Relaxed structures: Fm-3m BaTe(100) on Fm-3m SrSe(100)

4 cells of BaTe(100) on 5 of SrSe(100), with [01-1] along [01-3]; the film is strained by −0.4% and −0.4% in the plane and +0.4% along its normal. The learned potential PET-MAD placed the film on the substrate, for up to three pairs of terminations. DFT then relaxed up to 6 Å on each side of the interface, with the rest of the substrate held and the rest of the film rigid, and the same atoms of each slab alone.

The interface (24 Ba, 30 Se, 30 Sr and 24 Te atoms), relaxed in r2SCAN+rVV10:
108
Lattice="4.4203 8.8405 0 -8.8405 4.4203 0 0 0 50.4" pbc="T T F"
Se 0.001 0.004 6.88
Se -4.42 4.425 6.88
Se 0.001 4.425 6.88
Se -4.42 8.845 6.88
Se 0.001 8.845 6.88
Sr -2.209 2.214 6.962
Sr -6.629 6.634 6.962
Sr -2.209 6.634 6.962
Sr 2.212 6.634 6.962
Sr -2.209 11.054 6.962
Se -2.21 2.214 10.025
Sr -8.835 4.425 9.999
Sr -4.415 4.425 9.999
Sr 0.005 4.425 9.999
Se -6.63 6.634 10.025
Se -2.21 6.634 10.025
Se 2.211 6.634 10.025
Sr -4.415 8.845 9.999
Sr 0.005 8.845 9.999
Se -2.21 11.054 10.025
Se 0 0 13.135
Sr -2.21 2.21 13.135
Se -4.42 4.42 13.135
Se 0 4.42 13.135
Sr -6.63 6.63 13.135
Sr -2.21 6.63 13.135
Sr 2.21 6.63 13.135
Se -4.42 8.841 13.135
Se 0 8.841 13.135
Sr -2.21 11.051 13.135
Sr 0 0 16.261
Se -2.21 2.21 16.261
Sr -4.42 4.42 16.261
Sr 0 4.42 16.261
Se -6.63 6.63 16.261
Se -2.21 6.63 16.261
Se 2.21 6.63 16.261
Sr -4.42 8.841 16.261
Sr 0 8.841 16.261
Se -2.21 11.051 16.261
Se -4.423 8.841 19.312
Sr -2.209 2.207 19.393
Se -4.378 4.424 19.392
Se 0.007 4.378 19.393
Sr -6.634 6.58 19.38
Sr -2.164 6.627 19.381
Sr 2.161 6.634 19.383
Se 4.38 8.83 19.395
Se -0.007 8.881 19.394
Sr -2.207 11.095 19.384
Sr -4.429 8.84 22.242
Sr 0.09 4.295 22.504
Sr -4.29 4.507 22.504
Se -6.559 6.517 22.482
Se 2.096 6.564 22.496
Se -2.11 6.704 22.484
Sr 4.304 8.746 22.513
Sr -0.091 8.962 22.513
Se -2.277 11.152 22.497
Se -2.203 2.205 22.625
Ba -2.156 2.193 25.998
Te 1.107 3.382 25.999
Ba -6.579 4.4 25.967
Te -3.343 5.447 25.997
Ba 0.07 6.613 25.967
Te 3.456 7.77 25.998
Te -0.991 9.843 25.997
Ba -4.352 8.815 26.161
Te -2.15 2.19 29.524
Ba 1.142 3.296 29.484
Te -6.572 4.401 29.476
Ba -3.255 5.482 29.484
Te 0.06 6.612 29.476
Ba 3.374 7.738 29.485
Te -4.359 8.821 29.519
Ba -1.022 9.927 29.485
Ba -2.15 2.19 33.006
Te 1.165 3.295 33.006
Ba -6.571 4.4 33.006
Te -3.256 5.505 33.006
Ba 0.06 6.61 33.006
Te 3.375 7.715 33.006
Ba -4.361 8.82 33.006
Te -1.045 9.925 33.006
Te -2.15 2.19 36.53
Ba 1.165 3.295 36.53
Te -6.571 4.4 36.53
Ba -3.256 5.505 36.53
Te 0.06 6.61 36.53
Ba 3.375 7.715 36.53
Te -4.361 8.82 36.53
Ba -1.045 9.925 36.53
Te 1.167 3.299 40.034
Te -3.253 5.509 40.034
Te 3.377 7.719 40.034
Te -1.043 9.929 40.034
Ba -2.146 2.191 40.055
Ba -6.567 4.401 40.055
Ba 0.064 6.611 40.055
Ba -4.357 8.821 40.055
Te -2.149 2.189 43.539
Ba 1.167 3.291 43.459
Te -6.569 4.399 43.539
Ba -3.253 5.502 43.459
Te 0.061 6.61 43.539
Ba 3.377 7.712 43.459
Te -4.359 8.82 43.539
Ba -1.043 9.922 43.459

The strained slab of Fm-3m BaTe(100) alone (24 Ba and 24 Te atoms), relaxed in r2SCAN+rVV10:
48
Lattice="4.4203 8.8405 0 -8.8405 4.4203 0 0 0 30.72" pbc="T T F"
Te 1.166 3.293 6.59
Te -3.254 5.504 6.59
Te 3.376 7.714 6.59
Te -1.044 9.924 6.59
Ba -2.148 2.185 6.67
Ba -6.568 4.395 6.67
Ba 0.062 6.606 6.67
Ba -4.358 8.816 6.67
Te -2.15 2.191 10.094
Ba 1.165 3.293 10.073
Te -6.57 4.401 10.094
Ba -3.255 5.503 10.073
Te 0.06 6.612 10.094
Ba 3.376 7.713 10.073
Te -4.36 8.822 10.094
Ba -1.045 9.923 10.073
Ba -2.15 2.189 13.597
Te 1.165 3.294 13.597
Ba -6.571 4.399 13.597
Te -3.256 5.504 13.597
Ba 0.06 6.609 13.597
Te 3.375 7.714 13.597
Ba -4.361 8.819 13.597
Te -1.045 9.925 13.597
Te -2.15 2.189 17.121
Ba 1.165 3.294 17.121
Te -6.571 4.399 17.121
Ba -3.256 5.504 17.121
Te 0.06 6.609 17.121
Ba 3.375 7.714 17.121
Te -4.361 8.819 17.121
Ba -1.045 9.925 17.121
Ba -2.146 2.19 20.646
Te 1.167 3.298 20.625
Ba -6.567 4.4 20.646
Te -3.253 5.508 20.625
Ba 0.064 6.61 20.646
Te 3.377 7.718 20.625
Ba -4.356 8.82 20.646
Te -1.043 9.928 20.625
Ba 1.167 3.291 24.05
Ba -3.253 5.501 24.05
Ba 3.377 7.711 24.05
Ba -1.043 9.921 24.05
Te -2.149 2.189 24.13
Te -6.569 4.399 24.13
Te 0.061 6.609 24.13
Te -4.359 8.819 24.13
